Relaxed structures from a DFT study of these cases:
- HfCl4 adsorbed on a full inhibitor layer of acetic acid (bound by AcOH → C2H3O2* + ½ H2; 7.4 per nm²) on bare W(110)
- the reaction HfCl4 → HfCl3* + Cl* at a full inhibitor layer of acetic acid (bound by AcOH → C2H3O2* + ½ H2; 7.4 per nm²) on bare W(110)
- the reaction [C2H3O2]* + HfCl4 → Cl* + [C2H3O2]HfCl3* at a full inhibitor layer of acetic acid (bound by AcOH → C2H3O2* + ½ H2; 7.4 per nm²) on bare W(110)
- HfCl4 adsorbed on a full inhibitor layer of acetic acid (bound by AcOH → C2H3O2* + ½ H2; 7.4 per nm²), less one molecule per cell, on bare W(110)
- the reaction [C2H3O2]* + HfCl4 → Cl* + [C2H3O2]HfCl3* at a full inhibitor layer of acetic acid (bound by AcOH → C2H3O2* + ½ H2; 7.4 per nm²), less one molecule per cell, on bare W(110)
- the reaction HfCl4 → HfCl3* + Cl* at a full inhibitor layer of acetic acid (bound by AcOH → C2H3O2* + ½ H2; 7.4 per nm²), less one molecule per cell, on bare W(110)

They can include metastable forms and reference structures, such as a clean host or a free molecule. Learned potentials proposed many of the starting structures, and made any amorphous part.

A slab (C22Cl4H33HfO22W84), relaxed in r2SCAN+rVV10 with the first 42 atoms held:
166
Lattice="12.9382 0 0 -5.9863 11.47 0 0 0 30" pbc="T T F"
W 3.862 0.273 6
W 11.586 0.819 6
W 6.373 1.365 6
W 1.159 1.912 6
W 8.883 2.458 6
W 3.669 3.004 6
W -1.545 3.55 6
W 6.179 4.096 6
W 0.965 4.643 6
W 8.69 5.189 6
W 3.476 5.735 6
W -1.738 6.281 6
W 5.986 6.827 6
W 0.772 7.374 6
W 8.497 7.92 6
W 3.283 8.466 6
W -1.931 9.012 6
W 5.793 9.558 6
W 0.579 10.104 6
W -4.635 10.651 6
W 3.09 11.197 6
W 0 0 8.235
W 7.724 0.546 8.235
W 2.51 1.092 8.235
W 10.235 1.639 8.235
W 5.021 2.185 8.235
W -0.193 2.731 8.235
W 7.531 3.277 8.235
W 2.317 3.823 8.235
W 10.042 4.37 8.235
W 4.828 4.916 8.235
W -0.386 5.462 8.235
W 7.338 6.008 8.235
W 2.124 6.554 8.235
W -3.09 7.101 8.235
W 4.635 7.647 8.235
W -0.579 8.193 8.235
W 7.145 8.739 8.235
W 1.931 9.285 8.235
W -3.283 9.832 8.235
W 4.441 10.378 8.235
W -0.772 10.924 8.235
W -1.553 3.553 10.448
W -1.928 9.009 10.446
W 3.088 11.198 10.447
W 3.855 0.277 10.465
W 11.587 0.813 10.456
W 6.367 1.369 10.481
W 1.161 1.917 10.462
W 8.881 2.457 10.453
W 3.671 3.011 10.478
W 6.165 4.096 10.486
W 0.978 4.639 10.466
W 8.679 5.194 10.455
W 3.487 5.726 10.484
W -1.727 6.284 10.454
W 5.979 6.825 10.477
W 0.779 7.366 10.475
W 8.499 7.918 10.453
W 3.284 8.46 10.461
W 5.796 9.563 10.471
W 0.576 10.108 10.452
W -4.629 10.652 10.458
W -0.218 2.734 12.626
W 10.044 4.369 12.638
W -3.094 7.116 12.649
W 7.154 8.764 12.647
W 1.963 9.277 12.63
W -0.759 10.893 12.643
W 12.917 0.023 12.666
W 7.722 0.525 12.676
W 2.531 1.069 12.672
W 10.191 1.655 12.659
W 5.026 2.186 12.713
W 7.52 3.278 12.656
W 2.307 3.827 12.711
W -0.392 5.469 12.66
W 7.358 5.984 12.67
W 2.139 6.547 12.691
W 4.664 7.647 12.677
W -0.581 8.181 12.676
W -3.292 9.819 12.673
W 4.438 10.407 12.667
W 4.813 4.924 12.785
O 2.524 0.783 14.741
O 10.165 1.935 14.73
O -0.133 2.815 14.689
O 7.394 3.11 14.689
O 1.974 3.493 14.731
O 10.005 4.153 14.7
O -0.411 5.681 14.722
O 7.638 6.074 14.729
O 2.215 6.911 14.744
O -3.263 6.967 14.694
O 4.913 7.843 14.742
O 6.971 8.686 14.704
O 2.035 9.113 14.688
O -3.271 10.035 14.728
O 4.63 10.639 14.732
O -0.566 10.886 14.694
O 6.698 11.465 14.736
O 7.483 0.247 14.753
O 5.341 2.257 14.787
O -0.618 7.899 14.753
O 4.999 5.01 15.003
C 6.425 2.617 15.341
C 0.925 3.102 15.321
C 10.057 3.05 15.321
C 8.665 6.52 15.318
C -0.568 6.777 15.34
C 2.238 8.04 15.322
C 5.95 8.273 15.332
C -3.339 11.141 15.34
C 5.624 11.148 15.332
C 0.501 11.167 15.316
H 2.565 5.31 15.938
C 4.672 5.04 16.214
C 3.264 4.931 16.665
C 6.657 2.416 16.791
C 0.897 2.956 16.808
C 9.991 3.102 16.811
H 3.111 3.863 16.787
C 8.707 6.546 16.802
C -0.673 6.703 16.828
C 2.542 8.135 16.778
C 5.981 8.287 16.817
H 0.298 9.72 16.813
C 0.533 10.783 16.76
C -3.279 11.14 16.831
C 5.526 11.423 16.795
H 11.586 1.028 16.934
H 7.449 1.678 16.903
H 3.32 7.43 17.045
H 2.864 9.147 17.008
H 0.009 2.409 17.104
H 9.21 3.793 17.12
H -1.408 5.945 17.092
H 8.925 7.56 17.142
H 3.312 0.507 17.183
H 9.793 2.123 17.237
H 1.783 2.433 17.164
H 7.025 3.342 17.219
H 10.94 3.481 17.199
O 5.538 5.071 17.182
H 9.516 5.909 17.154
H 7.775 6.187 17.219
H 0.281 6.372 17.244
H 5.928 7.263 17.179
H 5.111 8.802 17.215
H 6.892 8.753 17.18
H -2.877 10.196 17.193
H 1.502 10.976 17.211
H 4.577 11.076 17.196
H -4.288 11.275 17.229
H 5.76 2.094 17.306
H 0.881 3.938 17.285
H -0.955 7.661 17.258
H 6.352 10.964 17.336
H -0.243 11.314 17.309
H 1.669 7.907 17.389
H 3.128 5.398 17.64
Cl 4.073 2.841 19.071
Cl 7.746 4.618 19.421
Hf 5.4 4.793 19.359
Cl 4.427 6.939 19.506
Cl 5.244 4.542 21.696

A slab (C22Cl4H33HfO22W84), relaxed in r2SCAN+rVV10 with the first 42 atoms held:
166
Lattice="12.9382 0 0 -5.9863 11.47 0 0 0 30" pbc="T T F"
W 3.862 0.273 6
W 11.586 0.819 6
W 6.373 1.365 6
W 1.159 1.912 6
W 8.883 2.458 6
W 3.669 3.004 6
W -1.545 3.55 6
W 6.179 4.096 6
W 0.965 4.643 6
W 8.69 5.189 6
W 3.476 5.735 6
W -1.738 6.281 6
W 5.986 6.827 6
W 0.772 7.374 6
W 8.497 7.92 6
W 3.283 8.466 6
W -1.931 9.012 6
W 5.793 9.558 6
W 0.579 10.104 6
W -4.635 10.651 6
W 3.09 11.197 6
W 0 0 8.235
W 7.724 0.546 8.235
W 2.51 1.092 8.235
W 10.235 1.639 8.235
W 5.021 2.185 8.235
W -0.193 2.731 8.235
W 7.531 3.277 8.235
W 2.317 3.823 8.235
W 10.042 4.37 8.235
W 4.828 4.916 8.235
W -0.386 5.462 8.235
W 7.338 6.008 8.235
W 2.124 6.554 8.235
W -3.09 7.101 8.235
W 4.635 7.647 8.235
W -0.579 8.193 8.235
W 7.145 8.739 8.235
W 1.931 9.285 8.235
W -3.283 9.832 8.235
W 4.441 10.378 8.235
W -0.772 10.924 8.235
W 3.661 2.985 10.435
W 5.993 6.849 10.449
W 3.856 0.268 10.467
W 11.587 0.816 10.464
W 6.37 1.36 10.478
W 1.155 1.919 10.469
W 8.883 2.461 10.461
W -1.549 3.553 10.464
W 6.177 4.093 10.462
W 0.969 4.637 10.468
W 8.685 5.196 10.463
W 3.483 5.732 10.455
W -1.73 6.285 10.464
W 0.779 7.367 10.487
W 8.499 7.917 10.466
W 3.28 8.465 10.468
W -1.928 9.008 10.455
W 5.795 9.563 10.484
W 0.578 10.108 10.466
W -4.63 10.65 10.469
W 3.09 11.196 10.452
W 4.822 4.926 12.543
W 12.92 0.024 12.672
W 7.731 0.534 12.685
W 2.529 1.086 12.679
W 10.21 1.66 12.662
W 4.999 2.196 12.668
W -0.181 2.736 12.683
W 7.507 3.279 12.665
W 2.329 3.831 12.678
W 10.044 4.368 12.664
W -0.404 5.469 12.67
W 7.334 5.983 12.67
W 2.154 6.542 12.703
W -3.113 7.111 12.674
W 4.663 7.634 12.677
W -0.59 8.191 12.686
W 7.14 8.751 12.683
W 1.963 9.273 12.668
W -3.294 9.823 12.688
W 4.436 10.398 12.685
W -0.755 10.906 12.672
O 7.506 0.346 14.736
O 2.512 0.822 14.736
O 10.225 1.914 14.721
O 5.189 2.495 14.716
O 7.299 3.19 14.719
O 2.124 3.715 14.715
O 9.982 4.119 14.727
O -0.434 5.692 14.721
O 7.573 6.026 14.739
O -3.331 6.923 14.72
O 4.872 7.739 14.73
O 2 9.05 14.717
O -3.271 10.078 14.734
O -0.546 11 14.723
O 6.711 11.458 14.725
O 0.055 2.906 14.753
O 2.208 6.841 14.755
O -0.656 7.904 14.753
O 6.906 8.633 14.766
O 4.654 10.615 14.752
C 6.213 2.936 15.326
C 10.056 3.009 15.339
C 1.097 3.327 15.348
C 8.607 6.449 15.343
C -0.604 6.783 15.346
C 2.185 7.964 15.349
C 5.652 11.13 15.343
C -3.349 11.185 15.348
C 0.514 11.334 15.343
C 5.893 8.148 15.362
C 9.937 2.994 16.822
C 6.105 3.237 16.772
C 1.161 3.355 16.835
C 8.669 6.393 16.826
C -0.727 6.708 16.83
C 2.379 8.039 16.822
C 5.866 8.041 16.847
C -3.297 11.194 16.835
C 0.554 11.155 16.816
C 5.611 11.374 16.813
H 5.939 4.313 16.891
H 11.899 0.935 16.999
H 3.021 8.892 17.039
H 9.128 3.646 17.144
H 9.463 5.711 17.124
H -1.463 5.948 17.085
H 5.58 7.026 17.137
H 0.059 10.219 17.076
H 1.709 0.006 17.226
H 3.404 0.471 17.185
H 9.756 1.992 17.195
H 1.698 2.464 17.172
H 5.249 2.731 17.212
H 1.745 4.216 17.161
H 2.801 7.116 17.217
H 8.932 7.376 17.221
H 5.089 8.696 17.24
H -3.026 10.212 17.216
H 1.576 11.172 17.183
H 4.618 11.197 17.219
H 5.989 0.484 17.32
H 7.032 2.968 17.283
H 0.166 3.355 17.276
H 10.855 3.384 17.271
H 7.741 6.044 17.264
H 0.224 6.38 17.255
H -1.016 7.667 17.253
H 1.424 8.251 17.307
H 6.821 8.316 17.284
H 6.334 10.73 17.316
O 3.945 5.348 18.049
C 4.128 4.912 19.174
Cl 8.045 1.292 19.549
Cl 4.698 1.545 19.621
O 5.305 4.486 19.579
Cl 8.314 4.617 19.79
H 2.119 5.253 19.853
Hf 6.532 3.05 20.222
C 3.049 4.819 20.214
H 2.901 3.767 20.468
H 3.371 5.323 21.127
Cl 6.391 3.058 22.529

A slab (C22Cl4H33HfO22W84), relaxed in r2SCAN+rVV10 with the first 42 atoms held:
166
Lattice="12.9382 0 0 -5.9863 11.47 0 0 0 30" pbc="T T F"
W 3.862 0.273 6
W 11.586 0.819 6
W 6.373 1.365 6
W 1.159 1.912 6
W 8.883 2.458 6
W 3.669 3.004 6
W -1.545 3.55 6
W 6.179 4.096 6
W 0.965 4.643 6
W 8.69 5.189 6
W 3.476 5.735 6
W -1.738 6.281 6
W 5.986 6.827 6
W 0.772 7.374 6
W 8.497 7.92 6
W 3.283 8.466 6
W -1.931 9.012 6
W 5.793 9.558 6
W 0.579 10.104 6
W -4.635 10.651 6
W 3.09 11.197 6
W 0 0 8.235
W 7.724 0.546 8.235
W 2.51 1.092 8.235
W 10.235 1.639 8.235
W 5.021 2.185 8.235
W -0.193 2.731 8.235
W 7.531 3.277 8.235
W 2.317 3.823 8.235
W 10.042 4.37 8.235
W 4.828 4.916 8.235
W -0.386 5.462 8.235
W 7.338 6.008 8.235
W 2.124 6.554 8.235
W -3.09 7.101 8.235
W 4.635 7.647 8.235
W -0.579 8.193 8.235
W 7.145 8.739 8.235
W 1.931 9.285 8.235
W -3.283 9.832 8.235
W 4.441 10.378 8.235
W -0.772 10.924 8.235
W 8.882 2.454 10.449
W -1.555 3.551 10.446
W 3.094 11.188 10.449
W 3.86 0.277 10.462
W 11.592 0.806 10.454
W 6.371 1.367 10.477
W 1.159 1.919 10.451
W 3.676 3.014 10.461
W 6.17 4.094 10.479
W 0.972 4.643 10.458
W 8.681 5.195 10.458
W 3.485 5.731 10.469
W -1.741 6.29 10.458
W 5.984 6.828 10.46
W 0.769 7.37 10.473
W 8.491 7.928 10.488
W 3.281 8.463 10.462
W -1.936 9.013 10.46
W 5.806 9.557 10.489
W 0.577 10.107 10.46
W -4.624 10.648 10.47
W 2.522 1.119 12.633
W 10.211 1.638 12.643
W -0.204 2.731 12.62
W 10.044 4.346 12.636
W -0.418 5.472 12.645
W 0 0.014 12.668
W 7.747 0.522 12.667
W 5.04 2.182 12.692
W 7.528 3.266 12.652
W 2.291 3.854 12.686
W 4.81 4.919 12.737
W 7.341 5.994 12.65
W 2.103 6.549 12.677
W -3.106 7.111 12.681
W 4.649 7.658 12.668
W -0.611 8.181 12.685
W 7.192 8.754 12.727
W 1.948 9.264 12.65
W -3.271 9.849 12.7
W 4.451 10.395 12.689
W -0.732 10.9 12.655
O 12.736 0.001 14.726
O 7.586 0.278 14.742
O 2.556 1.002 14.696
O 10.245 1.873 14.703
O -0.095 2.848 14.681
O 7.397 3.127 14.718
O 1.934 3.741 14.73
O 10.061 4.084 14.709
O -0.481 5.657 14.707
O 7.574 5.953 14.686
O -3.301 6.782 14.742
O 2.037 6.779 14.742
O 1.908 9.002 14.705
O -3.081 10.28 14.745
O 4.665 10.695 14.724
O -0.455 10.897 14.716
O 5.361 2.229 14.783
O 4.887 4.954 14.82
O -0.707 7.872 14.763
Cl 4.688 7.838 14.953
O 7.395 8.762 14.982
C 10.19 2.979 15.313
C 0.907 3.29 15.315
C 8.649 6.211 15.3
C -0.655 6.742 15.336
C 2.061 7.907 15.329
C 5.678 11.148 15.329
C 0.617 11.193 15.322
C -3.11 11.41 15.309
C 6.412 2.65 15.354
H 3.64 3.152 16.144
C 4.774 4.946 16.058
C 7.52 8.586 16.203
H -3.274 8.78 16.33
C 3.298 0.122 16.733
H 3.997 0.959 16.746
H 8.534 4.711 16.736
C 8.708 5.781 16.719
C 6.559 2.582 16.844
C 10.269 2.961 16.804
C 0.839 3.253 16.809
C 3.841 4.026 16.751
O 5.442 5.753 16.822
C -0.772 6.654 16.823
C 2.252 7.955 16.806
C 0.704 10.847 16.773
C 5.635 11.277 16.808
H 2.915 4.588 16.866
H 0.25 9.869 16.908
O 6.556 8.225 16.998
H 2.981 8.729 17.042
C -4.152 8.845 16.961
H 10.607 0.017 17.139
H 12.32 0.572 17.144
H 7.416 1.95 17.074
H 10.854 2.112 17.134
H -0.109 2.833 17.122
H -1.379 5.79 17.079
H -2.215 10.704 17.135
H 1.739 10.839 17.106
H 1.654 2.651 17.209
H 9.269 2.849 17.226
H 6.758 3.576 17.245
H 10.692 3.886 17.185
H 0.94 4.256 17.226
H 9.649 6.024 17.194
H 2.587 6.988 17.177
H -1.201 7.561 17.243
H 5.675 2.178 17.325
H 7.901 6.231 17.28
H 0.211 6.483 17.261
H 1.337 8.218 17.332
H 5.917 10.33 17.264
H 6.121 0.08 17.378
H 2.442 0.401 17.353
H -4.246 9.857 17.356
H 4.194 3.796 17.752
H -4.1 8.186 17.825
Hf 5.472 7.126 18.32
Cl 4.587 9.152 19.204
Cl 3.716 5.913 19.435
Cl 7.206 6.539 19.766

A slab (C22Cl4H33HfO22W84), relaxed in r2SCAN+rVV10 with the first 42 atoms held:
166
Lattice="12.9382 0 0 -5.9863 11.47 0 0 0 30" pbc="T T F"
W 3.862 0.273 6
W 11.586 0.819 6
W 6.373 1.365 6
W 1.159 1.912 6
W 8.883 2.458 6
W 3.669 3.004 6
W -1.545 3.55 6
W 6.179 4.096 6
W 0.965 4.643 6
W 8.69 5.189 6
W 3.476 5.735 6
W -1.738 6.281 6
W 5.986 6.827 6
W 0.772 7.374 6
W 8.497 7.92 6
W 3.283 8.466 6
W -1.931 9.012 6
W 5.793 9.558 6
W 0.579 10.104 6
W -4.635 10.651 6
W 3.09 11.197 6
W 0 0 8.235
W 7.724 0.546 8.235
W 2.51 1.092 8.235
W 10.235 1.639 8.235
W 5.021 2.185 8.235
W -0.193 2.731 8.235
W 7.531 3.277 8.235
W 2.317 3.823 8.235
W 10.042 4.37 8.235
W 4.828 4.916 8.235
W -0.386 5.462 8.235
W 7.338 6.008 8.235
W 2.124 6.554 8.235
W -3.09 7.101 8.235
W 4.635 7.647 8.235
W -0.579 8.193 8.235
W 7.145 8.739 8.235
W 1.931 9.285 8.235
W -3.283 9.832 8.235
W 4.441 10.378 8.235
W -0.772 10.924 8.235
W 3.09 11.196 10.448
W 3.854 0.273 10.472
W 11.591 0.816 10.458
W 6.368 1.364 10.48
W 1.16 1.918 10.465
W 8.883 2.457 10.454
W 3.672 3.009 10.472
W -1.553 3.555 10.451
W 6.166 4.09 10.479
W 0.972 4.64 10.47
W 8.681 5.196 10.462
W 3.478 5.72 10.471
W -1.73 6.289 10.46
W 5.971 6.819 10.47
W 0.776 7.367 10.476
W 8.499 7.925 10.466
W 3.281 8.459 10.461
W -1.934 9.011 10.453
W 5.807 9.571 10.47
W 0.575 10.105 10.456
W -4.624 10.659 10.46
W -0.205 2.73 12.636
W 10.058 4.366 12.642
W 4.661 7.638 12.606
W 7.148 8.776 12.612
W 1.958 9.269 12.639
W 12.914 0.011 12.688
W 7.723 0.526 12.674
W 2.525 1.088 12.673
W 10.202 1.655 12.663
W 5.028 2.185 12.703
W 7.524 3.264 12.655
W 2.3 3.84 12.71
W -0.393 5.478 12.67
W 7.374 5.952 12.657
W 2.157 6.547 12.683
W -3.096 7.123 12.675
W -0.584 8.186 12.682
W -3.317 9.816 12.705
W 4.42 10.423 12.663
W -0.757 10.891 12.651
W 4.814 4.927 12.754
O 7.502 0.272 14.749
O 2.521 0.844 14.738
O 10.209 1.928 14.725
O -0.097 2.823 14.692
O 7.406 3.125 14.709
O 10.042 4.143 14.708
O -0.398 5.707 14.744
O 7.685 5.929 14.718
O -3.272 6.935 14.719
O -0.611 7.921 14.744
Cl 5.941 8.159 14.707
O 2.018 9.06 14.695
O -3.264 10.098 14.749
O 4.561 10.686 14.712
O -0.548 10.912 14.704
O 6.683 11.352 14.749
O 5.356 2.273 14.783
O 1.948 3.672 14.755
O 2.35 6.86 14.764
O 4.865 5.148 14.851
C 10.122 3.038 15.324
C 0.921 3.212 15.336
C 8.683 6.402 15.329
C 2.312 8.002 15.321
C 5.607 11.022 15.344
C 0.516 11.212 15.324
C 6.416 2.673 15.354
C -0.552 6.81 15.352
C -3.319 11.211 15.354
H 3.787 3.16 16.093
C 4.639 5.122 16.073
C 3.875 4.033 16.725
C 2.73 8.135 16.74
H 3.79 8.417 16.717
C 6.568 2.612 16.84
C 0.867 3.095 16.825
C 10.115 3.069 16.815
C 8.704 6.4 16.812
C -0.633 6.807 16.843
C 0.551 10.889 16.78
C 5.608 10.984 16.832
C -3.218 11.237 16.837
H 2.889 4.452 16.909
O 5.033 6.086 16.86
H 0.307 9.831 16.887
H 7.464 2.036 17.07
H -0.039 2.568 17.11
H 12.052 0.419 17.232
H 3.32 0.653 17.152
H 10.152 2.064 17.228
H 1.732 2.549 17.196
H 6.721 3.618 17.24
H 9.22 3.584 17.163
H 10.972 3.645 17.166
H -1 5.847 17.199
H 7.889 5.806 17.213
H 9.665 6.038 17.173
H 8.585 7.433 17.151
H -1.282 7.613 17.183
H 2.205 8.935 17.249
H 6.23 10.144 17.163
H -2.751 10.328 17.207
H 4.6 10.86 17.221
H 1.524 11.103 17.216
H 5.708 2.164 17.323
H 0.875 4.082 17.295
H 0.361 6.958 17.273
H 2.601 7.2 17.28
H -4.22 11.278 17.269
H -0.226 11.44 17.308
H 4.291 3.807 17.706
O -4.846 9.296 18.554
O 6.608 7.659 18.702
Hf 4.918 6.623 18.824
C 7.469 8.51 19.238
Cl 2.748 5.636 19.333
Cl 4.042 8.659 19.766
Cl 6.04 4.917 20.006
C 7.607 8.404 20.728
H 7.814 7.37 21.009
H -4.546 9.063 21.086
H 6.654 8.676 21.188

A slab (C22Cl4H33HfO22W84), relaxed in r2SCAN+rVV10 with the first 42 atoms held:
166
Lattice="12.9382 0 0 -5.9863 11.47 0 0 0 30" pbc="T T F"
W 3.862 0.273 6
W 11.586 0.819 6
W 6.373 1.365 6
W 1.159 1.912 6
W 8.883 2.458 6
W 3.669 3.004 6
W -1.545 3.55 6
W 6.179 4.096 6
W 0.965 4.643 6
W 8.69 5.189 6
W 3.476 5.735 6
W -1.738 6.281 6
W 5.986 6.827 6
W 0.772 7.374 6
W 8.497 7.92 6
W 3.283 8.466 6
W -1.931 9.012 6
W 5.793 9.558 6
W 0.579 10.104 6
W -4.635 10.651 6
W 3.09 11.197 6
W 0 0 8.235
W 7.724 0.546 8.235
W 2.51 1.092 8.235
W 10.235 1.639 8.235
W 5.021 2.185 8.235
W -0.193 2.731 8.235
W 7.531 3.277 8.235
W 2.317 3.823 8.235
W 10.042 4.37 8.235
W 4.828 4.916 8.235
W -0.386 5.462 8.235
W 7.338 6.008 8.235
W 2.124 6.554 8.235
W -3.09 7.101 8.235
W 4.635 7.647 8.235
W -0.579 8.193 8.235
W 7.145 8.739 8.235
W 1.931 9.285 8.235
W -3.283 9.832 8.235
W 4.441 10.378 8.235
W -0.772 10.924 8.235
W 11.58 0.817 10.45
W 1.162 1.922 10.449
W -1.556 3.555 10.447
W 8.499 7.915 10.443
W -1.922 9.009 10.439
W -4.625 10.653 10.441
W 3.861 0.276 10.455
W 6.374 1.359 10.482
W 8.88 2.45 10.458
W 3.671 3.009 10.468
W 6.168 4.094 10.472
W 0.975 4.641 10.469
W 8.677 5.192 10.451
W 3.484 5.735 10.479
W -1.729 6.286 10.458
W 5.972 6.83 10.472
W 0.778 7.374 10.479
W 3.277 8.466 10.499
W 5.785 9.565 10.471
W 0.597 10.096 10.478
W 3.089 11.19 10.477
W 0.015 0.028 12.607
W -0.226 2.742 12.616
W 7.512 3.28 12.647
W 10.024 4.37 12.634
W -3.118 7.117 12.641
W 7.166 8.756 12.614
W -3.287 9.821 12.648
W -0.767 10.885 12.629
W 7.704 0.526 12.704
W 2.552 1.08 12.666
W 10.184 1.654 12.669
W 5.03 2.182 12.685
W 2.291 3.793 12.697
W 4.821 4.923 12.727
W -0.439 5.48 12.665
W 7.344 5.986 12.661
W 2.145 6.526 12.706
W 4.671 7.658 12.71
W -0.571 8.197 12.684
W 4.471 10.417 12.71
W 1.995 9.258 12.754
O 12.888 0.039 14.648
O 2.574 0.782 14.743
O -0.18 2.851 14.675
O 7.362 3.185 14.697
O 1.939 3.494 14.738
O 9.959 4.165 14.695
O -0.633 5.714 14.731
O 7.589 6.055 14.747
O -3.318 6.968 14.699
O -0.655 7.941 14.72
O 7.08 8.722 14.67
O -3.3 10.027 14.697
O -0.682 10.923 14.665
O 7.328 0.355 14.804
O 10.129 1.947 14.752
O 5.327 2.295 14.781
O 4.803 4.964 14.814
O 5.004 7.93 14.753
O 4.832 10.736 14.799
Cl 2.124 6.347 15.001
O 2.242 9.251 14.984
C 6.367 2.751 15.345
C 10.001 3.069 15.325
C 0.858 3.19 15.316
C 8.631 6.485 15.325
C -0.678 6.829 15.332
C 6.056 8.341 15.314
C -3.367 11.125 15.32
C 0.299 11.342 15.34
C 5.861 11.261 15.323
C 4.425 5.064 16
C 2.66 9.298 16.15
H 3.731 3.027 16.235
H 2.903 11.439 16.265
O 4.6 6.14 16.678
C 11.919 0.222 16.758
C 6.507 2.795 16.834
C 9.884 3.141 16.814
C 0.734 3.252 16.804
C 3.782 3.965 16.774
C 8.723 6.45 16.816
C -0.736 6.88 16.82
C 6.158 8.431 16.801
C -3.423 11.059 16.812
C 0.102 11.209 16.818
H -0.073 0.73 16.904
O 2.815 8.244 16.908
C 3.009 10.554 16.879
H 11.106 0.91 16.966
H 2.783 4.325 16.986
H 5.1 0.125 17.056
H 7.436 2.297 17.102
H -0.235 2.871 17.102
H 9.085 3.829 17.075
H 0.825 4.289 17.133
H 9.643 5.946 17.102
H -1.489 7.603 17.131
H 6.988 9.073 17.082
H 0.102 10.144 17.066
H -4.425 10.745 17.11
H 10.807 3.542 17.236
H 6.591 3.835 17.162
H -0.949 5.901 17.245
H 0.235 7.216 17.191
H 6.336 7.448 17.23
H 8.791 7.472 17.194
H 5.244 8.86 17.214
H -2.725 10.305 17.174
H 4.027 10.45 17.227
H 2.773 0.558 17.262
H 9.679 2.168 17.252
H 5.68 2.325 17.347
H 1.518 2.676 17.295
H 7.867 5.952 17.265
H 6.831 0.252 17.409
H 5.863 10.876 17.473
H 4.286 3.88 17.737
H 2.421 10.593 17.794
Hf 3.777 7.099 18.286
Cl 1.892 6.019 19.136
Cl 5.495 5.903 19.5
Cl 4.144 9.001 19.681

A slab (C22Cl4H33HfO22W84), relaxed in r2SCAN+rVV10 with the first 42 atoms held:
166
Lattice="12.9382 0 0 -5.9863 11.47 0 0 0 30" pbc="T T F"
W 3.862 0.273 6
W 11.586 0.819 6
W 6.373 1.365 6
W 1.159 1.912 6
W 8.883 2.458 6
W 3.669 3.004 6
W -1.545 3.55 6
W 6.179 4.096 6
W 0.965 4.643 6
W 8.69 5.189 6
W 3.476 5.735 6
W -1.738 6.281 6
W 5.986 6.827 6
W 0.772 7.374 6
W 8.497 7.92 6
W 3.283 8.466 6
W -1.931 9.012 6
W 5.793 9.558 6
W 0.579 10.104 6
W -4.635 10.651 6
W 3.09 11.197 6
W 0 0 8.235
W 7.724 0.546 8.235
W 2.51 1.092 8.235
W 10.235 1.639 8.235
W 5.021 2.185 8.235
W -0.193 2.731 8.235
W 7.531 3.277 8.235
W 2.317 3.823 8.235
W 10.042 4.37 8.235
W 4.828 4.916 8.235
W -0.386 5.462 8.235
W 7.338 6.008 8.235
W 2.124 6.554 8.235
W -3.09 7.101 8.235
W 4.635 7.647 8.235
W -0.579 8.193 8.235
W 7.145 8.739 8.235
W 1.931 9.285 8.235
W -3.283 9.832 8.235
W 4.441 10.378 8.235
W -0.772 10.924 8.235
W 3.288 8.48 10.45
W -1.931 9.006 10.447
W 0.574 10.114 10.448
W 3.095 11.21 10.438
W 3.857 0.275 10.466
W 11.592 0.814 10.461
W 6.369 1.368 10.483
W 1.162 1.919 10.469
W 8.882 2.459 10.459
W 3.669 3.008 10.475
W -1.55 3.553 10.459
W 6.164 4.092 10.479
W 0.968 4.634 10.464
W 8.678 5.191 10.46
W 3.475 5.731 10.486
W -1.732 6.276 10.46
W 5.976 6.827 10.479
W 0.773 7.359 10.472
W 8.497 7.915 10.459
W 5.8 9.565 10.474
W -4.627 10.652 10.461
W 2.119 6.559 12.625
W 1.974 9.3 12.568
W 12.923 0.025 12.675
W 7.74 0.503 12.678
W 2.539 1.067 12.677
W 10.209 1.649 12.66
W 5.03 2.169 12.712
W -0.194 2.741 12.654
W 7.521 3.269 12.661
W 2.312 3.842 12.709
W 10.053 4.362 12.657
W 4.796 4.916 12.747
W -0.388 5.471 12.689
W 7.344 5.964 12.669
W -3.112 7.1 12.665
W 4.682 7.641 12.677
W -0.621 8.182 12.656
W 7.162 8.763 12.663
W -3.293 9.819 12.672
W 4.445 10.398 12.678
W -0.753 10.89 12.654
O 7.551 0.134 14.743
O 2.527 0.775 14.739
O 10.213 1.901 14.727
O -0.028 2.825 14.724
O 7.395 3.083 14.701
O 2.085 3.506 14.746
O 10.02 4.116 14.725
O -3.313 6.906 14.712
O 4.988 7.72 14.717
O -0.763 7.931 14.713
Cl 2.12 8.199 14.694
O 6.999 8.658 14.737
O -3.259 10.031 14.722
O 4.65 10.584 14.731
O -0.531 10.864 14.716
O 6.702 11.443 14.743
O 5.345 2.228 14.783
O -0.352 5.746 14.765
O 7.592 6.003 14.753
O 4.823 4.892 14.902
C 10.096 3.007 15.334
C 1.046 3.091 15.342
H 2.36 5.748 15.293
C 8.639 6.413 15.337
C -0.573 6.854 15.349
C 5.996 8.162 15.338
C -3.326 11.134 15.34
C 0.561 11.08 15.324
C 5.644 11.081 15.342
C 6.415 2.603 15.352
C 4.265 5.077 15.997
C 2.948 5.724 16.201
H 3.126 6.74 16.566
C 0.672 10.639 16.744
C 6.616 2.423 16.814
C 1.08 2.905 16.819
C 10.07 3.016 16.826
C 8.745 6.343 16.824
C -0.538 6.897 16.84
C 5.974 8.075 16.821
H 0.472 9.568 16.775
C -3.248 11.131 16.828
C 5.566 11.265 16.82
H 11.594 0.863 17.029
H 7.423 1.704 16.956
H 2.385 5.193 16.973
H 0.489 2.033 17.092
O 4.87 4.732 17.103
H 9.71 5.916 17.09
H 6.018 7.024 17.11
H 1.666 10.819 17.143
H 3.344 0.497 17.177
H 9.81 2.035 17.214
H 2.1 2.78 17.176
H 11.061 3.296 17.195
H 9.356 3.753 17.184
H 0.47 7.186 17.16
H 8.72 7.356 17.23
H -1.235 7.648 17.21
H 5.023 8.459 17.186
H -2.842 10.186 17.181
H 4.642 10.847 17.216
H -4.25 11.267 17.241
H 5.714 2.082 17.308
H 6.935 3.366 17.255
H 0.643 3.775 17.317
H 7.935 5.76 17.257
H -0.762 5.92 17.264
H 6.812 8.604 17.266
H 6.425 10.806 17.307
H -0.084 11.134 17.356
O 2.922 8.475 18.198
O 4.135 6.79 18.994
Cl 3.998 2.388 19.119
Hf 4.26 4.799 19.051
C 3.401 7.882 19.147
Cl 2.012 4.922 19.888
Cl 6.205 4.832 20.36
C 3.236 8.315 20.573
H 2.733 9.276 20.627
H 2.647 7.557 21.096
H 4.209 8.359 21.063
